Relaxed point defects in OsMg11Cs12Cl36 (P-31m)

Each is one defect in a periodic cell, named by the atoms that it adds and removes. Nearby atoms may have rearranged, and its site needn't be the most stable one. Unless it was free, the lattice is the bulk crystal's, which may come from another functional.

Mg in place of one Cl atom (Cl35Cs12Mg12Os, charge -3), relaxed in r2SCAN+rVV10:
60
Lattice="0 0 -12.1762 -6.219 -10.7716 0 -12.438 0 0" pbc="T T T"
Os -18.048 -10.272 -11.703
Cs -10.56 -3.46 -11.023
Cs -10.028 -10.696 -10.873
Cl -13.252 -1.412 -10.843
Cl -13.326 -8.881 -10.679
Cl -13.38 -5.492 -10.745
Cl -7.286 -5.103 -10.665
Cl -4.259 -3.508 -10.742
Cl -7.071 -1.738 -10.69
Mg -15.951 -10.748 -10.637
Cl -10.437 -7.178 -10.599
Cs -4.179 -7.044 -10.454
Cl -7.229 -8.587 -10.366
Mg -12.431 -7.17 -9.165
Mg -6.214 -3.479 -9.182
Mg -18.434 -10.475 -9.113
Cs -1.969 -3.402 -7.927
Cl -8.135 -10.652 -7.709
Cl -11.463 -5.462 -7.658
Cl -5.233 -5.208 -7.668
Cl -8.169 -3.512 -7.664
Cl -11.503 -8.87 -7.622
Cl -14.395 -7.107 -7.634
Cl -5.218 -1.844 -7.613
Cl -11.435 -1.598 -7.579
Cs -8.274 -7.168 -7.516
Cl -5.209 -8.937 -7.268
Cs -14.598 -10.72 -7.236
Mg -12.46 -7.154 -6.111
Mg -6.233 -3.591 -6.128
Mg -0.121 -0.019 -5.861
Cl -1.232 -1.941 -4.962
Cs -10.434 -3.581 -4.898
Cl -10.476 -7.232 -4.657
Cs -4.084 -0.051 -4.723
Cl -7.371 -9.003 -4.58
Cl -13.427 -8.881 -4.589
Cl -7.294 -5.283 -4.638
Cl -4.35 -3.687 -4.569
Cl -7.23 -1.899 -4.619
Cl -13.399 -5.536 -4.539
Cl -10.61 -0.112 -4.375
Cs -4.299 -7.346 -4.28
Mg -12.336 -7.247 -3.059
Mg -6.352 -3.614 -3.077
Cl -11.765 -2.83 -2.083
Cl -2.324 -0.418 -1.898
Cs -14.672 -10.718 -1.806
Mg -12.373 -0.647 -1.655
Cl -11.499 -9.088 -1.574
Cs -2.35 -3.738 -1.624
Cl -8.291 -3.549 -1.578
Cl -5.385 -1.889 -1.617
Cl -14.256 -7.155 -1.543
Cl -11.099 -5.843 -1.522
Cl -5.421 -5.269 -1.531
Cs -8.094 -7.723 -1.377
Cl -17.341 -8.545 -1.056
Mg -6.335 -3.503 -0.058
Mg -12.314 -7.283 -0.032

Mg in place of one Cl atom (Cl35Cs12Mg12Os, charge +2, atomic moments summing to 0.3 μB), loosely relaxed in r2SCAN+rVV10:
60
Lattice="0 0 -12.1762 -6.219 -10.7716 0 -12.438 0 0" pbc="T T T"
Mg -12.417 -7.142 -12.129
Mg -6.199 -3.629 -12.13
Cl -7.133 -9.104 -10.843
Cl -13.352 -1.668 -10.843
Cl -10.453 -0.001 -10.812
Cs -4.14 -7.166 -10.666
Cs -10.359 -3.605 -10.666
Cs -4.104 0 -10.694
Cl -13.394 -8.852 -10.621
Cl -10.459 -7.179 -10.612
Cl -13.413 -5.459 -10.616
Cl -7.195 -5.312 -10.617
Cl -4.241 -3.591 -10.614
Cl -7.176 -1.919 -10.622
Mg -12.407 0 -9.298
Mg -12.432 -7.154 -9.102
Mg -6.214 -3.617 -9.104
Cs -8.246 0 -8.049
Cl -1.997 0 -7.771
Cs -8.313 -7.175 -7.681
Cs -2.096 -3.597 -7.68
Cl -17.644 -9.108 -7.647
Cl -14.441 -7.198 -7.585
Cl -11.476 -5.467 -7.563
Cl -5.258 -5.305 -7.564
Cl -8.225 -3.575 -7.589
Cl -11.427 -1.663 -7.646
Cl -11.514 -8.893 -7.549
Cl -5.298 -1.879 -7.549
Mg -0.141 0.001 -6.274
Mg -12.497 -7.157 -6.115
Mg -6.283 -3.616 -6.116
Cl -6.998 -9.112 -4.611
Cs -4.24 -6.95 -4.56
Cs -10.463 -3.819 -4.559
Cl -13.221 -1.657 -4.611
Cs -4.12 -0.001 -4.574
Mg -15.323 -10.769 -4.468
Cl -13.703 -9.029 -4.506
Cl -10.629 -7.329 -4.535
Cl -13.508 -5.569 -4.528
Cl -7.293 -5.204 -4.529
Cl -4.417 -3.442 -4.536
Cl -7.492 -1.743 -4.509
Mg -6.325 -10.77 -2.949
Mg -12.482 -7.149 -2.941
Mg -6.268 -3.624 -2.941
Cl -17.566 -9.113 -1.599
Cl -11.347 -1.658 -1.601
Cl -8.187 -10.771 -1.468
Cl -11.477 -8.876 -1.507
Cl -14.417 -7.186 -1.466
Cl -11.456 -5.455 -1.497
Cl -5.238 -5.316 -1.498
Cl -8.201 -3.586 -1.466
Cl -5.261 -1.896 -1.509
Cs -8.284 -7.195 -1.436
Cs -2.067 -3.576 -1.437
Cs -8.144 0.001 -1.042
Os -12.356 0 -0.127

Mg in place of one Cl atom (Cl35Cs12Mg12Os, charge -2, atomic moments summing to 0.7 μB), loosely relaxed in r2SCAN+rVV10:
60
Lattice="0 0 -12.1762 -6.219 -10.7716 0 -12.438 0 0" pbc="T T T"
Os -18.033 -10.33 -11.637
Cs -10.55 -3.569 -10.98
Cs -10.025 -10.74 -10.882
Cl -13.182 -1.474 -10.757
Cl -13.457 -8.958 -10.671
Cl -13.44 -5.546 -10.731
Cl -7.283 -5.119 -10.692
Cl -4.298 -3.48 -10.731
Cl -7.192 -1.73 -10.732
Mg -9.627 -0.058 -10.734
Cl -10.519 -7.269 -10.618
Cs -4.229 -7.057 -10.501
Cl -7.263 -8.682 -10.435
Mg -12.484 -7.207 -9.154
Mg -6.251 -3.48 -9.188
Mg -18.454 -10.557 -9.07
Cs -2.002 -3.434 -7.836
Cl -8.136 -10.679 -7.695
Cl -11.494 -5.476 -7.678
Cl -5.267 -5.214 -7.688
Cl -8.202 -3.502 -7.684
Cl -11.529 -8.886 -7.616
Cs -8.3 -7.172 -7.573
Cl -14.434 -7.134 -7.631
Cl -5.253 -1.832 -7.645
Cl -11.399 -1.575 -7.498
Cs -14.56 -10.722 -7.259
Cl -17.61 -8.992 -7.299
Mg -12.481 -7.157 -6.114
Mg -6.248 -3.575 -6.149
Mg -6.391 -10.757 -5.828
Cs -10.438 -3.603 -4.885
Cl -1.223 -1.916 -4.885
Cl -7.401 -8.901 -4.666
Cl -13.464 -8.889 -4.594
Cl -10.515 -7.218 -4.637
Cl -7.288 -5.257 -4.64
Cl -4.337 -3.649 -4.609
Cl -7.234 -1.878 -4.62
Cs -4.056 -0.03 -4.617
Cl -13.438 -5.531 -4.548
Cs -4.299 -7.281 -4.345
Cl -10.773 -0.058 -4.113
Mg -12.395 -7.243 -3.061
Mg -6.297 -3.607 -3.095
Cl -11.604 -2.787 -2.006
Cs -14.494 -10.747 -1.844
Mg -11.995 -0.534 -1.814
Cl -1.976 -0.184 -1.797
Cs -2.237 -3.62 -1.66
Cl -11.498 -9.08 -1.564
Cl -8.226 -3.559 -1.587
Cl -5.298 -1.875 -1.614
Cs -8.179 -7.497 -1.488
Cl -14.337 -7.195 -1.546
Cl -11.228 -5.825 -1.494
Cl -5.33 -5.26 -1.543
Cl -5.053 -8.671 -1.115
Mg -6.295 -3.517 -0.074
Mg -12.408 -7.32 -0.027

Mg in place of one Cs atom (Cl36Cs11Mg12Os, charge +1), loosely relaxed in r2SCAN+rVV10:
60
Lattice="0 0 -12.1762 -6.219 -10.7716 0 -12.438 0 0" pbc="T T T"
Mg -12.47 -7.223 -12.17
Cl -10.267 -0.06 -10.906
Cl -7.158 -9.121 -10.804
Cl -7.329 -1.776 -10.823
Cl -13.333 -1.731 -10.798
Cs -10.354 -10.74 -10.705
Cs -16.582 -7.196 -10.704
Cl -7.241 -5.216 -10.727
Cl -13.441 -8.919 -10.633
Cl -10.493 -7.229 -10.617
Cl -13.468 -5.518 -10.62
Cl -4.296 -3.547 -10.646
Cs -10.5 -3.796 -10.391
Mg -0.125 -0.042 -9.209
Mg -12.484 -7.243 -9.106
Mg -6.22 -3.686 -9.115
Cl -17.703 -9.13 -7.77
Cl -8.209 -3.592 -7.669
Cl -5.301 -1.906 -7.709
Cl -11.482 -1.7 -7.695
Cl -11.469 -8.907 -7.584
Cl -14.436 -7.197 -7.583
Cl -11.484 -5.513 -7.579
Cl -5.283 -5.335 -7.595
Cl -1.999 -0.048 -7.621
Cs -14.516 -10.738 -7.478
Cs -8.324 -7.215 -7.532
Cs -2.103 -3.624 -7.54
Mg -18.654 -10.77 -6.113
Mg -12.463 -7.207 -6.05
Mg -6.247 -3.569 -6.109
Cs -10.385 -3.586 -4.677
Cl -16.7 -10.751 -4.596
Cl -7.18 -9.027 -4.587
Cl -4.239 -3.546 -4.62
Cl -7.204 -1.859 -4.605
Cs -10.389 -10.729 -4.536
Cl -13.424 -8.87 -4.54
Cs -16.549 -7.177 -4.532
Cl -10.473 -7.158 -4.548
Cl -13.415 -5.459 -4.546
Cl -7.228 -5.22 -4.529
Cl -13.368 -1.656 -4.471
Mg -6.162 -3.489 -3.115
Mg -6.167 -10.65 -3.029
Mg -12.451 -7.191 -3.012
Cs -8.327 -7.213 -1.553
Cl -5.334 -5.251 -1.579
Cs -14.482 -3.601 -1.56
Cl -11.465 -8.891 -1.506
Cl -14.413 -7.163 -1.506
Cl -11.445 -5.466 -1.476
Cl -8.273 -3.347 -1.479
Cl -5.249 -1.858 -1.532
Cl -17.583 -9.092 -1.444
Cl -11.176 -1.671 -1.368
Cl -1.837 -0.029 -1.427
Mg -8.986 -1.333 -0.348
Mg -6.141 -3.582 -0.035
Os -12.318 -0.021 -0.016

Os in place of one Cl atom (Cl35Cs12Mg11Os2, charge +1, atomic moments summing to 1.8 μB), loosely relaxed in r2SCAN+rVV10:
60
Lattice="0 0 -12.1762 -6.219 -10.7716 0 -12.438 0 0" pbc="T T T"
Os -11.787 0 -11.955
Os -15.946 -10.765 -10.993
Cl -6.826 -9.132 -10.728
Cl -10.685 -7.373 -10.666
Cl -13.518 -5.569 -10.651
Cl -7.305 -5.206 -10.652
Cl -4.467 -3.408 -10.667
Cl -13.048 -1.639 -10.733
Cs -3.996 -0.005 -10.679
Cl -13.88 -9.083 -10.642
Cs -4.203 -6.986 -10.617
Cs -10.421 -3.782 -10.613
Cl -7.647 -1.696 -10.644
Mg -12.554 -7.226 -9.087
Mg -6.34 -3.542 -9.09
Mg -11.923 0 -9.126
Cl -11.476 -5.509 -7.656
Cl -5.259 -5.262 -7.656
Cl -1.791 0 -7.738
Cl -11.505 -8.901 -7.625
Cl -14.446 -7.154 -7.574
Cl -8.229 -3.614 -7.573
Cl -5.286 -1.871 -7.625
Cl -17.564 -9.031 -7.535
Cs -8.286 -7.226 -7.534
Cs -2.071 -3.546 -7.532
Cl -11.345 -1.741 -7.535
Cs -8.266 -0.001 -7.372
Mg -12.438 -7.162 -6.086
Mg -6.22 -3.609 -6.087
Mg -12.422 0 -6.082
Cl -13.421 -8.855 -4.585
Cl -10.479 -7.182 -4.558
Cs -4.142 -7.149 -4.585
Cl -13.417 -5.453 -4.568
Cl -7.2 -5.317 -4.568
Cs -10.36 -3.618 -4.585
Cl -4.26 -3.589 -4.558
Cl -7.201 -1.915 -4.585
Cs -4.117 0.001 -4.551
Cl -16.719 -10.77 -4.506
Cl -7.19 -9.061 -4.546
Cl -13.41 -1.709 -4.546
Mg -12.459 -7.157 -3.052
Mg -6.241 -3.614 -3.052
Mg -0.06 0.001 -2.992
Cs -8.203 0.001 -1.897
Cl -14.477 -7.171 -1.564
Cs -8.336 -7.224 -1.561
Cl -8.261 -3.599 -1.565
Cs -2.118 -3.547 -1.563
Cl -17.578 -9.107 -1.453
Cl -11.532 -8.892 -1.512
Cl -11.513 -5.495 -1.473
Cl -5.298 -5.275 -1.473
Cl -5.313 -1.879 -1.511
Cl -11.355 -1.66 -1.457
Cl -1.936 0 -1.487
Mg -12.582 -7.226 -0.045
Mg -6.369 -3.541 -0.042

Os in place of one Cl atom (Cl35Cs12Mg11Os2, charge +3), loosely relaxed in r2SCAN+rVV10:
60
Lattice="0 0 -12.1762 -6.219 -10.7716 0 -12.438 0 0" pbc="T T T"
Os -11.776 0 -11.978
Os -9.848 -0.005 -11.018
Cl -6.782 -9.153 -10.718
Cl -10.748 -7.449 -10.665
Cl -13.586 -5.696 -10.662
Cl -7.371 -5.075 -10.682
Cl -4.54 -3.314 -10.682
Cl -8.416 -1.699 -10.66
Cl -13.007 -1.62 -10.724
Cl -14.661 -9.074 -10.613
Cs -4.392 -6.719 -10.621
Cs -10.604 -4.037 -10.587
Cs -3.905 0.001 -10.607
Mg -12.453 -7.071 -8.99
Mg -6.242 -3.699 -9.007
Mg -12.143 -0.004 -8.996
Cl -11.517 -8.893 -7.666
Cl -5.3 -1.879 -7.681
Cl -1.814 -0.004 -7.661
Cl -17.539 -9.047 -7.554
Cl -14.403 -7.151 -7.586
Cl -11.412 -5.455 -7.572
Cl -5.2 -5.317 -7.591
Cl -8.188 -3.62 -7.599
Cl -11.323 -1.731 -7.552
Cs -8.275 -7.207 -7.409
Cs -2.059 -3.567 -7.409
Cs -8.245 -0.001 -7.267
Mg -12.424 -7.176 -6.067
Mg -6.206 -3.594 -6.082
Mg -12.37 0 -6.034
Cl -13.389 -8.869 -4.596
Cl -10.448 -7.207 -4.577
Cs -16.529 -7.132 -4.618
Cl -13.386 -5.46 -4.572
Cl -7.166 -5.31 -4.588
Cs -10.309 -3.637 -4.615
Cl -4.229 -3.562 -4.591
Cl -7.171 -1.902 -4.608
Cs -4.112 -0.001 -4.628
Cl -7.143 -9.067 -4.5
Cl -13.362 -1.704 -4.499
Cl -10.434 0 -4.501
Mg -12.422 -7.175 -3.093
Mg -6.203 -3.595 -3.109
Mg -12.397 0 -3.026
Cs -8.1 -0.001 -1.99
Cs -8.314 -7.18 -1.68
Cs -2.098 -3.588 -1.68
Cl -14.409 -7.192 -1.568
Cl -11.44 -5.428 -1.561
Cl -5.226 -5.34 -1.576
Cl -8.192 -3.581 -1.592
Cl -11.486 -8.873 -1.5
Cl -5.268 -1.896 -1.517
Cl -17.495 -9.105 -1.419
Cl -11.274 -1.666 -1.42
Cl -1.669 -0.001 -1.298
Mg -12.461 -7.076 -0.157
Mg -6.251 -3.688 -0.175

Os in place of one Cl atom (Cl35Cs12Mg11Os2, charge -1, atomic moments summing to 1.8 μB), loosely relaxed in r2SCAN+rVV10:
60
Lattice="0 0 -12.1762 -6.219 -10.7716 0 -12.438 0 0" pbc="T T T"
Mg -6.263 -3.536 -12.172
Os -12.028 -0.049 -11.715
Os -16.219 -10.608 -10.876
Cs -4.251 -7.181 -10.788
Cl -7.146 -9.079 -10.667
Cl -13.618 -9.031 -10.692
Cl -10.58 -7.326 -10.687
Cl -13.482 -5.598 -10.677
Cl -7.264 -5.265 -10.658
Cl -4.292 -3.596 -10.656
Cs -10.422 -3.529 -10.677
Cl -13.474 -1.898 -10.714
Cs -4.014 -0.064 -10.688
Cl -7.21 -1.863 -10.61
Mg -12.516 -7.276 -9.159
Mg -18.223 -10.748 -9.079
Mg -6.238 -3.583 -9.127
Cl -11.457 -5.54 -7.684
Cs -14.467 -3.559 -7.676
Cl -1.838 -0.039 -7.681
Cl -11.482 -8.93 -7.633
Cs -8.276 -7.257 -7.639
Cl -14.419 -7.199 -7.619
Cl -5.24 -5.296 -7.626
Cl -8.18 -3.614 -7.587
Cl -5.219 -1.904 -7.593
Cl -11.402 -1.763 -7.471
Cs -8.32 -0.024 -7.468
Cl -17.642 -9.024 -7.436
Mg -12.434 -7.181 -6.124
Mg -6.207 -3.609 -6.087
Mg -0.032 -0.02 -6.01
Cl -7.28 -9.073 -4.58
Cl -13.416 -8.863 -4.603
Cl -10.477 -7.174 -4.599
Cs -4.167 -7.174 -4.598
Cl -13.401 -5.458 -4.618
Cl -7.205 -5.285 -4.557
Cl -4.254 -3.585 -4.561
Cl -7.194 -1.892 -4.58
Cs -10.385 -3.559 -4.508
Cl -0.986 -1.693 -4.468
Cl -10.499 -0.011 -4.514
Cs -4.095 -0.003 -4.53
Mg -12.442 -7.156 -3.077
Mg -6.226 -3.574 -3.034
Mg -6.224 -10.651 -2.853
Cl -5.19 -8.768 -1.797
Cs -14.597 -10.731 -1.715
Cl -11.509 -8.896 -1.566
Cl -14.418 -7.138 -1.592
Cl -8.216 -10.718 -1.489
Cs -8.264 -7.236 -1.489
Cl -11.46 -5.504 -1.517
Cl -5.248 -5.22 -1.503
Cl -8.208 -3.567 -1.531
Cs -2.046 -3.486 -1.494
Cl -5.272 -1.843 -1.526
Cl -11.423 -1.661 -1.449
Mg -12.52 -7.247 -0.046

Os in place of one Cl atom (Cl35Cs12Mg11Os2, charge -3, atomic moments summing to 1.6 μB), loosely relaxed in r2SCAN+rVV10:
60
Lattice="0 0 -12.1762 -6.219 -10.7716 0 -12.438 0 0" pbc="T T T"
Os -6.264 -10.77 -10.971
Os -10.233 -0.001 -10.889
Cl -7.679 -8.786 -10.761
Cs -4.388 -7.388 -10.81
Cs -10.611 -3.383 -10.807
Cl -1.459 -1.983 -10.763
Cs -4.109 0.001 -10.797
Cl -13.497 -8.926 -10.689
Cl -10.596 -7.143 -10.695
Cl -13.566 -5.547 -10.694
Cl -7.359 -5.22 -10.708
Cl -4.386 -3.635 -10.708
Cl -7.278 -1.839 -10.704
Mg -12.501 -7.191 -9.186
Mg -6.289 -3.578 -9.2
Mg -11.55 0 -8.69
Cl -11.437 -8.884 -7.66
Cs -8.206 -7.313 -7.698
Cl -11.44 -5.503 -7.67
Cl -5.229 -5.269 -7.685
Cs -14.425 -3.459 -7.699
Cl -5.218 -1.888 -7.675
Cl -14.378 -7.165 -7.612
Cl -8.162 -3.6 -7.624
Cl -1.647 0 -7.605
Cs -14.431 -10.77 -7.514
Cl -17.488 -8.894 -7.308
Cl -11.271 -1.877 -7.307
Mg -12.404 -7.171 -6.133
Mg -6.187 -3.599 -6.146
Mg -0.031 -0.001 -5.676
Cl -7.328 -8.879 -4.695
Cl -1.111 -1.892 -4.694
Cl -13.356 -8.885 -4.62
Cs -16.587 -7.205 -4.601
Cl -10.464 -7.162 -4.608
Cl -13.404 -5.5 -4.611
Cl -7.187 -5.27 -4.625
Cs -10.367 -3.566 -4.601
Cl -4.245 -3.61 -4.621
Cl -7.134 -1.884 -4.633
Cl -10.307 -0.001 -4.628
Cs -3.947 0.001 -4.621
Mg -12.423 -7.185 -3.079
Mg -6.203 -3.585 -3.093
Cl -5.059 -8.689 -1.876
Cl -11.28 -2.085 -1.875
Cs -8.39 -0.001 -1.758
Cl -8.314 -10.771 -1.73
Cs -8.219 -7.326 -1.657
Cs -2.003 -3.446 -1.655
Cl -11.51 -8.913 -1.56
Cl -14.396 -7.142 -1.603
Cl -5.221 -5.226 -1.562
Cl -8.178 -3.625 -1.619
Cl -5.287 -1.86 -1.573
Cl -11.434 -5.547 -1.549
Mg -12.156 -0.001 -1.279
Mg -12.512 -7.204 -0.036
Mg -6.298 -3.566 -0.05

Os in place of one Cl atom (Cl35Cs12Mg11Os2, charge +2, atomic moments summing to 0.9 μB), loosely relaxed in r2SCAN+rVV10:
60
Lattice="0 0 -12.1762 -6.219 -10.7716 0 -12.438 0 0" pbc="T T T"
Os -11.731 0 -11.939
Os -9.761 -0.004 -10.977
Cl -6.812 -9.159 -10.758
Cl -13.032 -1.616 -10.761
Cl -14.186 -9.163 -10.652
Cl -10.72 -7.392 -10.664
Cl -7.323 -5.182 -10.657
Cl -4.508 -3.382 -10.675
Cl -7.954 -1.61 -10.661
Cs -4.015 -0.002 -10.687
Cs -4.237 -6.925 -10.591
Cl -13.536 -5.591 -10.645
Cs -10.454 -3.841 -10.578
Mg -12.021 -0.001 -9.058
Mg -12.498 -7.124 -9.033
Mg -6.285 -3.647 -9.044
Cl -5.291 -1.886 -7.658
Cl -1.778 -0.004 -7.747
Cl -11.509 -8.885 -7.646
Cl -14.422 -7.144 -7.58
Cl -11.44 -5.47 -7.612
Cl -5.227 -5.303 -7.622
Cl -8.206 -3.626 -7.588
Cl -17.547 -9.034 -7.546
Cs -8.285 -7.221 -7.464
Cs -2.069 -3.551 -7.464
Cl -11.33 -1.74 -7.545
Cs -14.466 -10.77 -7.303
Mg -12.43 -7.166 -6.071
Mg -6.211 -3.603 -6.082
Mg -12.399 0.001 -6.066
Cl -13.407 -8.859 -4.581
Cl -10.468 -7.189 -4.557
Cs -16.553 -7.146 -4.604
Cl -13.406 -5.451 -4.57
Cl -7.187 -5.318 -4.58
Cs -10.334 -3.622 -4.603
Cl -4.249 -3.581 -4.567
Cl -7.188 -1.91 -4.589
Cl -16.71 -10.77 -4.486
Cs -10.335 -10.771 -4.549
Cl -7.174 -9.057 -4.546
Cl -13.394 -1.712 -4.545
Mg -12.45 -7.153 -3.066
Mg -6.232 -3.616 -3.075
Mg -0.067 0.001 -3.015
Cs -8.149 0 -1.936
Cl -14.454 -7.158 -1.558
Cs -8.342 -7.212 -1.633
Cl -8.238 -3.61 -1.57
Cs -2.125 -3.558 -1.634
Cl -11.525 -8.862 -1.492
Cl -11.482 -5.441 -1.512
Cl -5.267 -5.327 -1.521
Cl -5.307 -1.908 -1.5
Cl -1.905 0 -1.477
Cl -17.548 -9.126 -1.426
Cl -11.33 -1.645 -1.428
Mg -12.527 -7.115 -0.097
Mg -6.316 -3.653 -0.106

Os in place of one Cl atom (Cl35Cs12Mg11Os2, charge -2, atomic moments summing to 0.8 μB), loosely relaxed in r2SCAN+rVV10:
60
Lattice="0 0 -12.1762 -6.219 -10.7716 0 -12.438 0 0" pbc="T T T"
Os -0.252 -0.005 -11.037
Os -10.493 0.001 -10.87
Cl -7.401 -8.647 -10.835
Cs -4.252 -7.256 -10.788
Cs -10.474 -3.515 -10.785
Cl -13.633 -2.121 -10.836
Cl -13.473 -8.952 -10.704
Cl -10.536 -7.22 -10.702
Cl -13.486 -5.563 -10.703
Cl -7.273 -5.209 -10.715
Cl -4.327 -3.552 -10.714
Cl -7.263 -1.818 -10.716
Cs -4.108 0 -10.74
Mg -12.471 -7.221 -9.188
Mg -6.258 -3.55 -9.199
Mg -11.833 -0.002 -8.666
Cl -11.439 -8.903 -7.663
Cl -11.436 -5.514 -7.686
Cl -5.221 -5.256 -7.698
Cl -5.222 -1.867 -7.676
Cs -8.217 -7.265 -7.63
Cl -14.382 -7.183 -7.64
Cl -8.165 -3.586 -7.649
Cs -14.436 -3.506 -7.631
Cl -1.722 0.001 -7.615
Cs -14.511 -10.77 -7.496
Cl -17.532 -8.929 -7.31
Cl -11.315 -1.843 -7.307
Mg -6.197 -3.588 -6.153
Mg -12.415 -7.182 -6.142
Mg -0.022 0 -5.646
Cl -7.339 -8.902 -4.663
Cl -1.122 -1.868 -4.662
Cs -10.208 -10.77 -4.602
Cl -13.373 -8.892 -4.626
Cs -16.604 -7.224 -4.575
Cl -10.471 -7.166 -4.624
Cl -13.409 -5.503 -4.624
Cl -7.191 -5.267 -4.636
Cl -4.251 -3.605 -4.635
Cs -10.385 -3.546 -4.575
Cl -7.153 -1.878 -4.636
Cl -10.329 0 -4.563
Mg -12.423 -7.194 -3.093
Mg -6.203 -3.577 -3.104
Cl -5.062 -8.688 -1.791
Cl -11.282 -2.085 -1.79
Cs -8.373 0 -1.755
Cs -8.232 -7.264 -1.734
Cs -14.453 -3.506 -1.733
Cl -8.379 -10.77 -1.637
Cl -11.495 -8.924 -1.573
Cl -14.386 -7.155 -1.598
Cl -11.423 -5.553 -1.556
Cl -5.207 -5.218 -1.567
Cl -8.168 -3.615 -1.611
Cl -5.274 -1.848 -1.584
Mg -12.221 -0.001 -1.386
Mg -12.474 -7.227 -0.054
Mg -6.26 -3.544 -0.066

Os in place of one Cl atom (Cl35Cs12Mg11Os2, charge -4, atomic moments summing to 2 μB), relaxed in r2SCAN+rVV10:
60
Lattice="0 0 -12.1762 -6.219 -10.7716 0 -12.438 0 0" pbc="T T T"
Os -18.508 -10.768 -10.87
Os -16.271 -10.761 -10.93
Cs -10.279 -10.766 -10.798
Cs -4.417 -7.45 -10.814
Cs -10.635 -3.319 -10.835
Cl -13.459 -8.932 -10.726
Cl -7.66 -8.801 -10.731
Cl -10.599 -7.113 -10.728
Cl -13.587 -5.552 -10.724
Cl -7.373 -5.213 -10.745
Cl -4.38 -3.663 -10.726
Cl -7.228 -1.832 -10.738
Cl -1.444 -1.96 -10.646
Mg -12.511 -7.185 -9.224
Mg -6.3 -3.591 -9.233
Mg -11.214 -0.064 -8.652
Cl -11.446 -8.865 -7.692
Cs -8.211 -7.386 -7.711
Cl -11.456 -5.499 -7.705
Cl -5.252 -5.296 -7.71
Cl -5.233 -1.923 -7.702
Cl -14.395 -7.181 -7.639
Cl -8.182 -3.601 -7.65
Cs -2.018 -3.437 -7.642
Cs -14.301 -10.768 -7.417
Cl -1.993 -0.025 -7.366
Cl -5.164 -8.927 -7.229
Cl -11.414 -1.92 -7.185
Mg -12.408 -7.158 -6.168
Mg -6.2 -3.623 -6.178
Mg -0.138 -0.013 -5.681
Cs -16.58 -7.189 -4.65
Cl -4.249 -3.624 -4.658
Cl -7.123 -1.9 -4.657
Cs -10.185 -10.768 -4.56
Cl -13.348 -8.87 -4.645
Cl -7.357 -8.853 -4.647
Cl -10.472 -7.154 -4.64
Cl -13.415 -5.496 -4.645
Cl -7.187 -5.277 -4.641
Cs -10.351 -3.595 -4.591
Cl -1.144 -1.91 -4.592
Cl -10.351 -0.005 -4.639
Mg -12.427 -7.164 -3.105
Mg -6.184 -3.591 -3.115
Cs -14.582 -10.768 -1.889
Cl -5.126 -8.616 -1.949
Cl -11.306 -2.106 -1.921
Cl -8.33 -10.741 -1.727
Cl -11.515 -8.894 -1.595
Cs -8.234 -7.336 -1.621
Cl -14.398 -7.129 -1.639
Cl -11.438 -5.534 -1.577
Cl -5.2 -5.209 -1.584
Cl -8.161 -3.618 -1.649
Cl -5.279 -1.852 -1.604
Cs -1.987 -3.375 -1.538
Mg -18.292 -10.745 -1.182
Mg -12.52 -7.195 -0.065
Mg -6.281 -3.563 -0.075
